Relaxed structures from a DFT study of a Ga dangling bond (backed by three N) near the interface of Si3N4 on the polar faces of GaN

They can include metastable forms and reference structures, such as a clean host or a free molecule. Learned potentials proposed many of the starting structures, and made any amorphous part.

A reaction's end (Ga75H21N146Si50), relaxed in HSE06:
292
Lattice="11.4786 0 0 -0.4415 11.4701 0 -0.2932 -0.2245 23.9293" pbc="T T T"
H 7.269 10.305 0.028
N 10.164 1.228 0.452
N 0.03 6.63 0.539
N 9.183 4.401 0.682
N 6.999 1.964 0.81
N 3.844 2.715 0.834
N 0.764 3.566 0.837
N 6.134 4.978 0.751
N 2.171 8.86 0.839
N 10.544 9.639 0.795
N 4.307 11.089 0.779
N 1.691 0.434 0.859
N 3.059 5.779 0.877
N 8.311 7.359 0.931
N 5.271 8.08 0.9
N 7.426 10.404 1.018
Ga 8.742 2.5 1.262
Ga 9.239 10.973 1.334
Ga 0.409 1.681 1.369
Ga 5.697 3.173 1.41
Ga 10.952 4.875 1.417
Ga 4.757 6.262 1.415
Ga 1.785 7.032 1.368
Ga 10.14 7.844 1.358
Ga 0.847 10.186 1.401
Ga 6.535 0.272 1.454
Ga 3.38 0.904 1.46
Ga 2.587 4.086 1.466
Ga 7.848 5.563 1.454
Ga 3.921 9.338 1.5
Ga 7.005 8.616 1.566
N 0.364 1.749 3.342
N 8.806 2.51 3.274
N 10.975 4.839 3.337
N 10.116 7.855 3.317
N 9.231 10.945 3.308
N 6.542 0.202 3.404
N 3.484 0.955 3.407
N 5.663 3.267 3.367
N 2.577 4.007 3.407
N 7.883 5.556 3.375
N 4.824 6.322 3.383
N 1.699 7.098 3.353
N 3.917 9.371 3.416
N 0.824 10.131 3.37
N 7.012 8.62 3.467
Ga 1.692 0.46 3.995
Ga 10.102 1.246 4.002
Ga 7.021 2.003 3.962
Ga 3.91 2.742 4.031
Ga 0.811 3.516 4.004
Ga 9.219 4.275 3.984
Ga 6.111 5.036 4.022
Ga 3.032 5.813 3.982
Ga -0.043 6.608 4.02
Ga 8.361 7.341 4.018
Ga 2.13 8.869 4.03
Ga 10.542 9.654 3.988
Ga 7.465 10.435 4.014
Ga 5.237 8.09 4.06
Ga 4.353 11.165 4.061
N 7.021 1.999 5.931
N 9.228 4.285 5.933
N 3.032 5.817 5.945
N 10.546 9.661 5.945
N 1.701 0.471 5.964
N 10.109 1.237 5.964
N 3.915 2.756 5.978
N 0.821 3.521 5.958
N 6.128 5.045 5.962
N -0.054 6.594 5.965
N 8.359 7.356 5.956
N 5.238 8.108 5.99
N 2.14 8.889 5.977
N 7.469 10.426 5.962
N 4.355 11.172 6.001
Ga 6.572 0.221 6.602
Ga 3.459 0.981 6.627
Ga 0.398 1.742 6.64
Ga 8.776 2.504 6.591
Ga 5.686 3.255 6.597
Ga 2.59 4.036 6.604
Ga 10.992 4.8 6.595
Ga 7.899 5.566 6.563
Ga 4.794 6.312 6.597
Ga 1.724 7.098 6.597
Ga 10.118 7.891 6.606
Ga 7.018 8.635 6.574
Ga 3.907 9.384 6.616
Ga 0.825 10.171 6.638
Ga 9.232 10.924 6.615
N 8.776 2.511 8.542
N 5.685 3.253 8.546
N 11.007 4.808 8.545
N 7.901 5.585 8.497
N 4.8 6.308 8.54
N 1.729 7.107 8.538
N 7.014 8.639 8.515
N 6.565 0.208 8.56
N 3.465 0.99 8.574
N 0.416 1.739 8.614
N 2.593 4.036 8.559
N 10.128 7.926 8.555
N 3.907 9.374 8.552
N 0.841 10.182 8.614
N 9.236 10.926 8.572
Ga 9.22 4.316 9.129
Ga 6.145 5.04 9.144
Ga -0.04 6.618 9.144
Ga 8.353 7.373 9.123
Ga 5.251 8.1 9.135
Ga 10.109 1.244 9.201
Ga 7.008 1.991 9.193
Ga 3.912 2.764 9.234
Ga 0.849 3.532 9.245
Ga 3.027 5.817 9.198
Ga 2.149 8.877 9.225
Ga 7.464 10.409 9.177
Ga 4.327 11.165 9.182
Ga 1.755 0.473 9.338
Ga 10.569 9.702 9.292
N 8.367 7.402 11.039
N 10.088 1.261 11.141
N 9.212 4.355 11.052
N 6.167 5.027 11.084
N 3.016 5.829 11.143
N -0.048 6.654 11.064
N 5.266 8.065 11.071
N 7.465 10.397 11.14
N 4.292 11.109 11.101
N 7.005 1.966 11.164
N 3.918 2.796 11.177
N 0.84 3.552 11.237
N 2.158 8.853 11.185
N 1.801 0.479 11.336
N 10.583 9.77 11.33
Ga 6.497 0.133 11.682
Ga 8.787 2.577 11.695
Ga 10.972 4.884 11.653
Ga 7.89 5.646 11.706
Ga 4.812 6.273 11.694
Ga 10.111 7.924 11.739
Ga 7.014 8.602 11.708
Ga 3.951 9.305 11.722
Ga 5.692 3.27 11.754
Ga 1.686 7.073 11.817
Ga 0.386 1.733 11.859
Ga 2.619 4.071 11.908
Ga 9.143 11.021 11.862
Ga 0.967 10.152 12.005
Ga 3.623 1.027 12.082
H 0.184 1.551 13.396
N 8.933 2.968 13.547
N 5.627 11.286 13.499
N 10.795 5.207 13.589
N 8.088 5.79 13.624
N 4.998 6.117 13.593
N 9.998 7.829 13.638
N 6.983 8.281 13.601
N 1.394 7.15 13.743
N 4.054 8.664 13.734
N 5.588 3.242 13.783
N 2.931 4.286 13.796
N 8.968 0.014 13.948
H -0.025 4.538 14.011
H 4.318 9.611 14.033
N 1.59 9.839 13.993
H 6.54 3.444 14.092
Si 9.148 4.583 14.073
Si 8.401 7.422 14.148
Si 5.36 1.3 14.197
Si 5.492 7.609 14.186
Si 4.549 4.655 14.321
Si -0.222 6.84 14.266
H 0.416 2.65 14.452
Si 2.388 8.343 14.481
H 9.258 10.985 14.488
Si 6.885 11.19 14.617
Si 8.733 1.728 14.691
N 7.1 1.385 15.144
N 0.525 3.382 15.159
Si 2.151 3.901 15.251
Si 0.841 10.576 15.268
H 3.738 10.962 15.286
N 1.416 0.793 15.507
N 9.188 4.336 15.74
N 10.624 10.598 15.703
N 3.324 2.692 15.817
N 4.495 0.28 15.86
N 10.012 1.828 15.91
N 5.683 7.637 15.904
N 8.465 7.855 15.862
N 6.563 10.172 15.942
N -0.394 6.778 16.019
N 4.684 4.782 16.068
Si 10.578 3.443 16.164
N 2.797 8.045 16.176
Si -0.208 0.773 16.278
Si 2.867 1.185 16.305
H 9.043 5.125 16.353
N 1.939 5.23 16.406
Si 7.029 8.577 16.434
Si 4.495 3.283 16.934
Si 9.802 7.574 16.902
Si 4.367 7.897 16.905
N 1.279 10.036 16.913
H 6.303 1.904 16.956
Si 5.295 10.802 16.991
Si 3.443 5.355 17.195
Si 0.478 5.728 17.153
Si -0.377 10.185 17.323
N 5.569 2.172 17.622
N 11.046 4.19 17.609
Si 2.495 9.145 17.606
N 4.242 9.536 17.556
H 6.802 6.047 17.839
N 2.498 1.356 17.943
N -0.192 0.302 18.005
N 10.303 8.894 17.96
N 9.394 6.422 18.091
N 4.056 6.662 18.093
N 6.848 0.093 18.194
N 3.503 3.959 18.183
N 7.073 8.755 18.154
H 1.924 0.636 18.351
N 0.595 6.723 18.589
H 8.723 2.129 18.696
Si 7.923 5.982 18.791
Si 7.373 10.332 18.898
Si 2.657 2.721 18.95
Si 10.05 3.874 19.049
Si 5.866 1.246 19.138
N 9.631 2.194 19.143
N 8.345 4.414 19.325
N 2.095 8.827 19.338
Si 10.346 0.671 19.441
Si 10.559 6.496 19.377
N 8.97 10.65 19.525
Si 6.491 8.102 19.719
Si 10.103 9.276 19.656
Si 4.266 6.257 19.818
N 4.961 -0.098 19.947
Si 1.593 7.244 19.936
N 1.298 3.021 19.984
N 3.819 2.258 20.1
N 10.919 4.96 20.076
N 5.418 4.888 20.164
N 7.49 6.84 20.248
N 6.384 2.473 20.303
N 2.557 5.839 20.265
N 9.889 7.752 20.327
N 4.883 7.904 20.265
N 6.63 9.728 20.324
Si 7.104 4.032 20.423
N 2.127 0.302 20.511
Si 1.113 4.646 20.619
N -0.033 9.873 20.601
Si 1.71 10.044 20.583
Si 4.888 3.346 20.737
Si 3.763 0.705 20.801
Si 4.773 9.716 20.806
N 10.985 0.918 21.148
Si 1.125 1.586 21.064
H -0.389 10.688 21.115
N 0.691 7.343 21.547
Si 8.682 7.35 21.474
H 0.149 8.204 21.499
N 3.134 9.873 21.671
Si 7.255 10.071 21.921
N 8.366 0.258 22.167
N 7.361 4.273 22.161
N 0.765 4.817 22.325
N 8.188 8.718 22.325
N 4.519 3.61 22.397
N 9.537 6.007 22.363
N 5.523 10.129 22.4
H 7.571 0.789 22.538
N 4.072 0.923 22.471
Si 9.804 1.242 22.52
N 1.674 2.29 22.543
N 10.121 3.016 22.528
H 5.491 6.096 22.546
Si -0.175 6.222 22.649
Si 8.966 4.377 22.836
Si 5.786 4.701 22.931
Si 3.427 2.392 23.045
Si 0.377 3.34 23.048
Si 4.051 10.816 22.961
H 1.933 8.639 23.749
H 10.185 9.402 23.706
H 5.019 7.914 23.812
H 7.969 7.301 23.852
